Relaxed structures from a DFT study of As on Ga's site at the Ga core of the 30° Shockley partial in GaAs (F-43m)

They can include metastable forms and reference structures, such as a clean host or a free molecule. Learned potentials proposed many of the starting structures, and made any amorphous part.

The defect in the dipole's cell (As289Ga287, charge +2), relaxed in r2SCAN:
576
Lattice="21.4436 -19.6645 0.9696 20.3312 19.6645 -0.8532 0 0 16.0337" pbc="T T T"
As 12.495 9.403 -0.358
Ga 28.721 10.222 -0.284
As 17.194 6.132 -0.183
As 24.145 6.125 -0.151
Ga 19.512 6.942 -0.15
Ga 26.446 6.944 -0.199
As 19.487 9.395 -0.163
As 26.424 9.391 -0.207
Ga 14.827 10.216 -0.237
Ga 21.802 10.208 -0.157
As 14.852 12.683 -0.212
As 21.909 2.851 -0.071
Ga 17.259 3.681 -0.117
Ga 24.206 3.677 -0.094
As 21.804 12.662 -0.122
Ga 17.186 13.488 -0.135
Ga 24.114 13.478 -0.149
As 24.136 15.931 -0.074
Ga 22.024 0.401 0.047
As 17.247 15.946 -0.049
Ga 19.581 16.779 -0.022
As 12.97 -0.46 0.143
Ga 15.215 0.411 0.054
Ga 26.862 -2.863 0.249
Ga 12.989 -2.92 0.289
As 29.296 -6.94 0.406
As 31.657 -3.597 0.419
Ga 10.731 -6.306 0.471
Ga 31.625 -6.089 0.502
As 10.758 -3.898 0.478
As 8.393 -7.011 0.597
Ga 6.1 -2.904 0.721
Ga 34.012 -2.813 0.867
As 6.137 -0.43 0.861
Ga 3.9 0.442 0.967
As 41.203 -0.42 1.092
Ga 38.913 0.419 1.157
As 4.221 2.883 1.206
As 34.155 -0.371 1.305
Ga 6.584 3.684 1.269
As 6.638 6.141 1.371
Ga 34.49 3.775 1.525
As 34.531 6.206 1.544
Ga 8.983 6.923 1.559
Ga 11.328 10.244 1.62
As 11.427 2.806 1.684
As 32.202 2.99 1.704
As 13.689 6.128 1.722
Ga 29.908 6.986 1.673
As 29.896 9.425 1.69
As 9.581 -0.625 1.766
Ga 13.743 3.671 1.798
As 27.618 6.14 1.792
Ga 16.015 6.946 1.804
As 15.998 9.404 1.781
As 22.959 9.391 1.843
Ga 18.323 10.214 1.837
Ga 25.266 10.205 1.806
As 25.262 12.654 1.836
As 18.431 2.856 1.911
As 25.374 2.857 1.912
Ga 20.741 3.673 1.921
Ga 27.659 3.692 1.873
As 20.676 6.124 1.862
Ga 22.986 6.94 1.855
As 18.337 12.671 1.872
Ga 20.658 13.488 1.892
As 23.225 -0.421 2.045
As 30.053 -0.412 1.975
Ga 25.522 0.407 2.011
As 20.706 15.945 1.975
Ga 23.024 16.775 1.958
As 16.28 -0.417 2.115
Ga 11.766 0.392 2.077
Ga 18.577 0.408 2.071
As 18.731 -16.785 2.213
Ga 21.048 -15.954 2.177
As 21.046 -3.685 2.191
Ga 16.411 -2.869 2.218
Ga 23.356 -2.871 2.194
As 21.109 -13.5 2.253
Ga 16.508 -12.658 2.317
Ga 23.431 -12.684 2.263
As 16.507 -10.213 2.337
As 23.452 -10.228 2.291
Ga 18.818 -9.4 2.292
Ga 25.777 -9.419 2.335
As 18.793 -6.95 2.275
As 25.768 -6.96 2.309
Ga 21.105 -6.137 2.259
As 14.119 -3.706 2.308
As 28.05 -3.685 2.291
Ga 30.365 -2.834 2.332
Ga 14.159 -6.159 2.353
Ga 28.092 -6.145 2.383
Ga 9.557 -3.013 2.409
Ga 32.172 0.653 2.404
As 30.449 -10.263 2.486
Ga 11.878 -9.44 2.467
As 11.864 -7 2.495
As 32.795 -6.941 2.54
Ga 7.234 -6.203 2.616
As 7.251 -3.76 2.671
Ga 7.491 0.411 2.748
Ga 35.135 -6.157 2.756
As 35.195 -3.696 2.845
Ga 37.549 -2.89 2.938
As 2.822 -0.425 2.973
Ga 0.539 0.423 3.032
As 37.786 -0.436 3.15
Ga 35.514 0.377 3.261
As 7.796 2.824 3.262
As 35.62 2.863 3.465
Ga 10.17 3.581 3.61
As 10.164 6.067 3.595
Ga 33.379 7.004 3.567
Ga 31.074 3.855 3.707
As 31.053 6.264 3.683
Ga 12.492 6.924 3.7
As 12.494 9.401 3.65
Ga 28.737 10.218 3.717
As 14.926 2.851 3.846
As 28.838 2.864 3.848
As 17.187 6.126 3.825
Ga 26.458 6.955 3.803
As 19.487 9.395 3.843
As 26.431 9.402 3.798
Ga 14.825 10.215 3.775
As 14.847 12.68 3.803
As 21.914 2.854 3.935
Ga 17.25 3.672 3.894
Ga 24.211 3.675 3.912
As 24.157 6.126 3.855
Ga 19.507 6.94 3.858
Ga 21.803 10.212 3.851
As 21.814 12.669 3.884
Ga 17.179 13.485 3.881
Ga 24.128 13.488 3.857
As 24.178 15.947 3.93
Ga 22.066 0.405 4.044
Ga 28.902 0.387 3.99
As 17.234 15.943 3.973
Ga 19.564 16.774 3.995
As 19.772 -0.417 4.064
As 26.627 -0.425 4.058
Ga 15.058 0.408 4.088
As 22.184 -16.782 4.174
Ga 17.585 -15.953 4.235
Ga 24.516 -15.953 4.186
As 17.581 -3.689 4.219
As 24.53 -3.695 4.222
Ga 19.882 -2.868 4.186
As 12.734 -0.438 4.199
As 17.645 -13.499 4.301
As 24.586 -13.499 4.27
Ga 19.958 -12.678 4.266
Ga 26.919 -12.689 4.334
As 19.969 -10.224 4.293
Ga 22.286 -9.41 4.292
As 15.331 -6.961 4.342
As 22.268 -6.956 4.273
Ga 17.636 -6.139 4.281
Ga 24.587 -6.149 4.298
Ga 12.942 -2.887 4.3
Ga 26.842 -2.87 4.257
As 13.052 -10.232 4.44
As 26.951 -10.227 4.353
Ga 15.354 -9.405 4.353
As 29.298 -6.94 4.411
As 31.659 -3.589 4.403
Ga 29.285 -9.416 4.462
Ga 10.672 -6.143 4.487
Ga 31.626 -6.078 4.503
As 10.638 -3.665 4.501
As 8.386 -6.999 4.603
Ga 6.168 -2.905 4.723
As 6.408 -0.441 4.818
Ga 34.037 -2.852 4.851
Ga 4.082 0.415 4.939
Ga 32.253 0.651 4.884
As 41.152 -0.425 5.131
Ga 38.872 0.42 5.202
As 4.248 2.871 5.204
As 34.372 -0.434 5.282
Ga 6.598 3.672 5.263
As 6.647 6.134 5.367
Ga 34.512 3.769 5.482
As 34.54 6.203 5.544
As 32.234 2.976 5.646
Ga 8.987 6.922 5.56
Ga 11.327 10.245 5.626
As 11.385 2.782 5.715
As 13.677 6.11 5.735
Ga 29.897 7.011 5.71
As 29.892 9.443 5.717
Ga 13.723 3.646 5.816
Ga 27.658 3.694 5.826
As 27.614 6.145 5.801
Ga 16.007 6.933 5.814
As 15.996 9.394 5.79
As 22.958 9.389 5.85
Ga 18.323 10.206 5.845
Ga 25.265 10.201 5.814
As 25.256 12.648 5.849
As 18.436 2.857 5.916
As 25.371 2.858 5.922
Ga 20.744 3.673 5.927
As 20.679 6.124 5.868
Ga 22.988 6.938 5.857
As 18.342 12.664 5.878
Ga 20.662 13.486 5.897
As 30.24 -0.356 5.953
Ga 18.596 0.408 6.041
Ga 25.482 0.407 6.047
As 20.716 15.942 5.975
Ga 23.033 16.78 5.953
As 16.305 -0.422 6.061
As 23.197 -0.423 6.079
As 18.72 -16.783 6.221
Ga 21.039 -15.951 6.189
As 21.042 -3.687 6.207
Ga 16.414 -2.873 6.211
Ga 23.35 -2.873 6.206
As 21.106 -13.498 6.262
Ga 16.512 -12.656 6.318
Ga 23.427 -12.677 6.273
As 16.509 -10.211 6.349
As 23.453 -10.221 6.299
Ga 18.818 -9.4 6.303
Ga 25.779 -9.412 6.345
As 25.775 -6.952 6.316
As 18.791 -6.95 6.289
Ga 14.164 -6.159 6.347
Ga 21.103 -6.139 6.271
As 14.122 -3.709 6.286
As 28.071 -3.667 6.289
Ga 30.389 -2.793 6.313
Ga 11.626 0.381 6.273
Ga 11.877 -9.437 6.442
As 11.867 -7 6.438
Ga 28.102 -6.132 6.385
As 30.451 -10.265 6.491
As 32.79 -6.94 6.545
Ga 7.229 -6.218 6.633
Ga 9.524 -3.011 6.626
As 7.226 -3.778 6.715
Ga 35.13 -6.159 6.773
As 35.179 -3.696 6.87
As 2.864 -0.418 6.918
Ga 7.348 0.431 6.948
Ga 37.531 -2.883 6.957
Ga 0.576 0.423 6.997
As 37.712 -0.422 7.205
As 9.515 -0.618 7.255
Ga 35.435 0.46 7.309
As 7.758 2.85 7.29
As 35.61 2.91 7.471
Ga 10.148 3.598 7.633
As 10.154 6.078 7.607
Ga 33.376 7.008 7.561
Ga 31.069 3.745 7.656
As 31.074 6.189 7.68
Ga 12.488 6.926 7.709
As 12.495 9.401 7.656
Ga 28.721 10.224 7.732
As 28.808 2.893 7.842
As 17.194 6.132 7.833
Ga 26.447 6.946 7.809
As 26.423 9.393 7.808
Ga 14.828 10.209 7.784
As 14.856 12.674 7.809
Ga 28.988 0.455 7.897
As 14.947 2.85 7.853
As 21.908 2.852 7.945
Ga 17.258 3.681 7.899
Ga 24.206 3.677 7.916
As 24.146 6.126 7.865
Ga 19.512 6.942 7.865
As 19.487 9.395 7.853
Ga 21.802 10.208 7.859
As 21.805 12.662 7.894
Ga 17.189 13.483 7.885
Ga 24.114 13.478 7.867
As 24.137 15.931 7.942
As 26.703 -0.414 8.039
As 17.252 15.941 7.97
Ga 19.585 16.777 7.999
As 19.726 -0.416 8.083
Ga 15.215 0.411 8.07
Ga 22.024 0.402 8.062
As 22.195 -16.783 8.173
Ga 24.526 -15.956 8.184
Ga 17.595 -15.947 8.246
As 17.564 -3.685 8.23
As 24.54 -3.687 8.228
Ga 19.868 -2.866 8.197
Ga 26.855 -2.864 8.249
As 12.97 -0.459 8.16
As 17.646 -13.495 8.309
As 24.59 -13.501 8.27
Ga 19.96 -12.676 8.276
Ga 26.925 -12.7 8.336
As 19.974 -10.222 8.302
Ga 22.29 -9.408 8.301
As 22.275 -6.953 8.281
Ga 17.624 -6.137 8.291
Ga 24.594 -6.143 8.303
Ga 12.989 -2.919 8.306
As 13.031 -10.213 8.447
As 26.952 -10.235 8.359
Ga 15.343 -9.405 8.36
As 15.316 -6.956 8.353
As 29.292 -6.945 8.418
As 31.635 -3.599 8.405
Ga 29.284 -9.422 8.469
Ga 10.731 -6.305 8.488
Ga 31.62 -6.09 8.511
As 10.758 -3.897 8.495
As 8.394 -7.009 8.615
Ga 6.101 -2.905 8.738
Ga 33.988 -2.857 8.866
As 6.138 -0.431 8.878
Ga 3.901 0.441 8.986
As 41.213 -0.424 9.124
Ga 38.927 0.417 9.183
As 4.221 2.883 9.223
As 34.199 -0.396 9.294
Ga 6.584 3.683 9.286
As 6.638 6.141 9.388
Ga 34.525 3.776 9.505
As 34.535 6.206 9.548
Ga 8.983 6.922 9.576
Ga 11.329 10.237 9.634
As 11.427 2.805 9.701
As 32.208 3.041 9.697
As 13.689 6.127 9.739
Ga 29.902 6.999 9.687
As 29.893 9.434 9.715
As 9.582 -0.624 9.781
Ga 13.742 3.67 9.815
Ga 27.652 3.701 9.85
As 27.615 6.148 9.807
Ga 16.016 6.942 9.822
As 16 9.4 9.801
Ga 25.266 10.205 9.822
As 18.431 2.856 9.928
As 25.371 2.86 9.926
Ga 20.739 3.673 9.937
As 20.676 6.124 9.879
Ga 22.985 6.94 9.869
As 22.959 9.391 9.86
Ga 18.325 10.21 9.855
As 18.341 12.668 9.89
As 25.262 12.654 9.853
Ga 20.661 13.486 9.91
As 30.035 -0.429 9.984
Ga 25.512 0.41 10.02
As 20.71 15.942 9.994
Ga 23.028 16.774 9.976
As 16.279 -0.417 10.132
As 23.219 -0.42 10.067
Ga 11.766 0.392 10.093
Ga 18.575 0.408 10.087
Ga 32.155 0.668 10.073
As 18.739 -16.786 10.223
Ga 21.055 -15.953 10.193
As 21.046 -3.685 10.21
Ga 16.411 -2.869 10.235
Ga 23.357 -2.871 10.21
As 21.111 -13.5 10.269
Ga 16.514 -12.658 10.326
Ga 23.433 -12.684 10.28
As 23.453 -10.227 10.308
Ga 18.819 -9.401 10.308
As 18.794 -6.95 10.292
As 25.769 -6.959 10.325
Ga 21.106 -6.137 10.276
As 14.118 -3.705 10.325
As 28.047 -3.685 10.3
Ga 30.369 -2.861 10.335
As 16.508 -10.213 10.352
Ga 25.778 -9.418 10.351
Ga 14.159 -6.157 10.37
Ga 28.094 -6.148 10.394
Ga 9.557 -3.012 10.426
As 30.449 -10.264 10.502
Ga 11.877 -9.438 10.484
As 11.864 -6.998 10.514
As 32.795 -6.947 10.549
Ga 7.234 -6.202 10.633
As 7.251 -3.759 10.688
Ga 35.135 -6.166 10.773
Ga 7.493 0.411 10.764
As 35.191 -3.695 10.854
Ga 37.551 -2.9 10.954
As 2.829 -0.426 10.995
Ga 0.547 0.423 11.056
As 37.769 -0.44 11.178
Ga 35.506 0.408 11.259
As 7.797 2.824 11.279
As 35.64 2.876 11.46
Ga 10.171 3.581 11.627
As 10.164 6.067 11.613
Ga 33.387 6.997 11.573
Ga 31.041 3.858 11.688
As 31.056 6.265 11.701
Ga 12.493 6.923 11.717
As 12.495 9.399 11.667
Ga 28.734 10.224 11.738
As 17.188 6.125 11.843
Ga 26.452 6.957 11.817
As 26.429 9.403 11.816
Ga 14.826 10.213 11.793
As 14.848 12.68 11.821
As 14.926 2.851 11.863
As 28.813 2.888 11.855
Ga 17.25 3.67 11.912
Ga 24.206 3.679 11.924
As 24.153 6.129 11.872
Ga 19.508 6.939 11.875
As 19.488 9.394 11.861
Ga 21.804 10.211 11.868
As 21.816 12.667 11.902
Ga 17.182 13.483 11.897
Ga 24.13 13.487 11.875
As 24.181 15.945 11.948
Ga 28.876 0.43 11.959
As 21.912 2.854 11.951
As 17.236 15.942 11.99
Ga 19.567 16.774 12.011
As 19.768 -0.418 12.082
As 26.623 -0.425 12.075
Ga 15.057 0.408 12.105
Ga 22.059 0.405 12.061
As 22.187 -16.782 12.193
Ga 24.519 -15.953 12.204
Ga 17.616 -15.948 12.246
As 17.58 -3.691 12.236
As 24.535 -3.691 12.24
Ga 19.88 -2.869 12.204
As 12.733 -0.438 12.216
As 17.647 -13.496 12.315
As 24.587 -13.498 12.288
Ga 19.962 -12.676 12.282
As 19.971 -10.222 12.31
Ga 22.289 -9.408 12.309
As 22.271 -6.954 12.29
Ga 17.635 -6.142 12.298
Ga 24.591 -6.146 12.315
Ga 12.941 -2.886 12.318
Ga 26.851 -2.871 12.269
Ga 26.92 -12.689 12.352
As 26.951 -10.226 12.37
Ga 15.354 -9.409 12.368
As 15.33 -6.964 12.359
As 29.296 -6.942 12.426
As 31.648 -3.617 12.41
As 13.052 -10.238 12.456
Ga 29.285 -9.42 12.48
Ga 10.671 -6.142 12.505
Ga 31.631 -6.112 12.52
As 10.638 -3.664 12.518
As 8.385 -6.995 12.623
Ga 6.17 -2.904 12.74
As 6.413 -0.441 12.836
As 32.2 0.677 12.845
Ga 34.002 -2.891 12.852
Ga 4.088 0.415 12.957
As 41.143 -0.425 13.147
Ga 38.863 0.427 13.224
As 4.25 2.871 13.222
As 34.327 -0.406 13.305
Ga 6.6 3.673 13.28
As 6.648 6.135 13.385
Ga 34.57 3.75 13.492
As 32.233 2.999 13.646
As 34.527 6.186 13.561
Ga 8.988 6.922 13.577
Ga 11.33 10.241 13.645
As 11.385 2.782 13.732
Ga 29.894 7.006 13.729
As 29.891 9.439 13.733
Ga 13.723 3.646 13.833
As 13.677 6.11 13.752
As 27.609 6.149 13.818
Ga 16.007 6.933 13.831
As 15.997 9.394 13.807
Ga 25.264 10.2 13.833
As 30.203 -0.363 13.936
As 18.436 2.856 13.934
As 25.363 2.859 13.937
Ga 20.743 3.673 13.945
Ga 27.642 3.703 13.853
As 20.678 6.124 13.886
Ga 22.986 6.939 13.876
As 22.957 9.389 13.868
Ga 18.323 10.206 13.862
As 25.256 12.648 13.868
As 18.342 12.664 13.895
Ga 20.663 13.485 13.913
As 20.716 15.942 13.992
Ga 23.034 16.78 13.969
As 16.303 -0.423 14.078
As 23.194 -0.424 14.093
Ga 18.593 0.408 14.059
Ga 25.476 0.41 14.066
As 18.724 -16.78 14.243
Ga 21.046 -15.948 14.208
As 21.042 -3.688 14.224
Ga 16.412 -2.874 14.228
Ga 23.351 -2.874 14.224
As 21.108 -13.494 14.28
Ga 16.511 -12.669 14.336
Ga 23.431 -12.672 14.29
As 23.458 -10.216 14.317
Ga 18.815 -9.406 14.32
As 18.789 -6.954 14.306
As 25.786 -6.939 14.334
Ga 21.102 -6.141 14.288
As 14.121 -3.711 14.303
As 28.088 -3.639 14.311
Ga 11.626 0.381 14.29
As 16.503 -10.221 14.365
Ga 25.786 -9.404 14.363
Ga 14.163 -6.162 14.364
Ga 28.118 -6.121 14.406
Ga 30.443 -2.847 14.361
As 30.452 -10.264 14.509
Ga 11.877 -9.442 14.459
As 11.866 -7.004 14.454
As 32.792 -6.942 14.568
Ga 9.524 -3.011 14.644
Ga 7.228 -6.215 14.652
As 7.225 -3.776 14.734
Ga 35.128 -6.148 14.784
As 35.17 -3.672 14.885
As 2.865 -0.417 14.932
Ga 37.529 -2.88 14.968
Ga 0.577 0.424 15.01
Ga 7.349 0.431 14.966
As 37.665 -0.413 15.202
As 9.515 -0.618 15.274
As 7.759 2.85 15.307
Ga 35.389 0.492 15.414
As 35.606 2.93 15.518
Ga 10.149 3.599 15.65
As 10.155 6.079 15.624
Ga 33.378 6.998 15.591
As 31.081 6.164 15.681
Ga 12.489 6.927 15.727
Ga 31.054 3.715 15.762
As 14.948 2.85 15.87
As 28.787 2.897 15.865
As 26.71 -0.415 16.04
Ga 28.995 0.473 15.994
As 19.726 -0.417 16.099
As 22.196 -16.783 16.192
Ga 24.527 -15.955 16.201
As 17.563 -3.687 16.246
As 24.545 -3.684 16.244
Ga 19.867 -2.867 16.213
Ga 17.601 -15.942 16.269
As 17.643 -13.491 16.33
As 24.59 -13.5 16.287
Ga 19.96 -12.674 16.293
As 19.974 -10.221 16.319
Ga 22.291 -9.406 16.318
As 22.277 -6.952 16.297
Ga 17.622 -6.139 16.308
Ga 24.597 -6.141 16.322
Ga 26.926 -12.698 16.353
As 26.953 -10.232 16.377
Ga 15.341 -9.41 16.378
As 15.315 -6.96 16.369
As 13.03 -10.221 16.463
Ga 29.285 -9.42 16.486
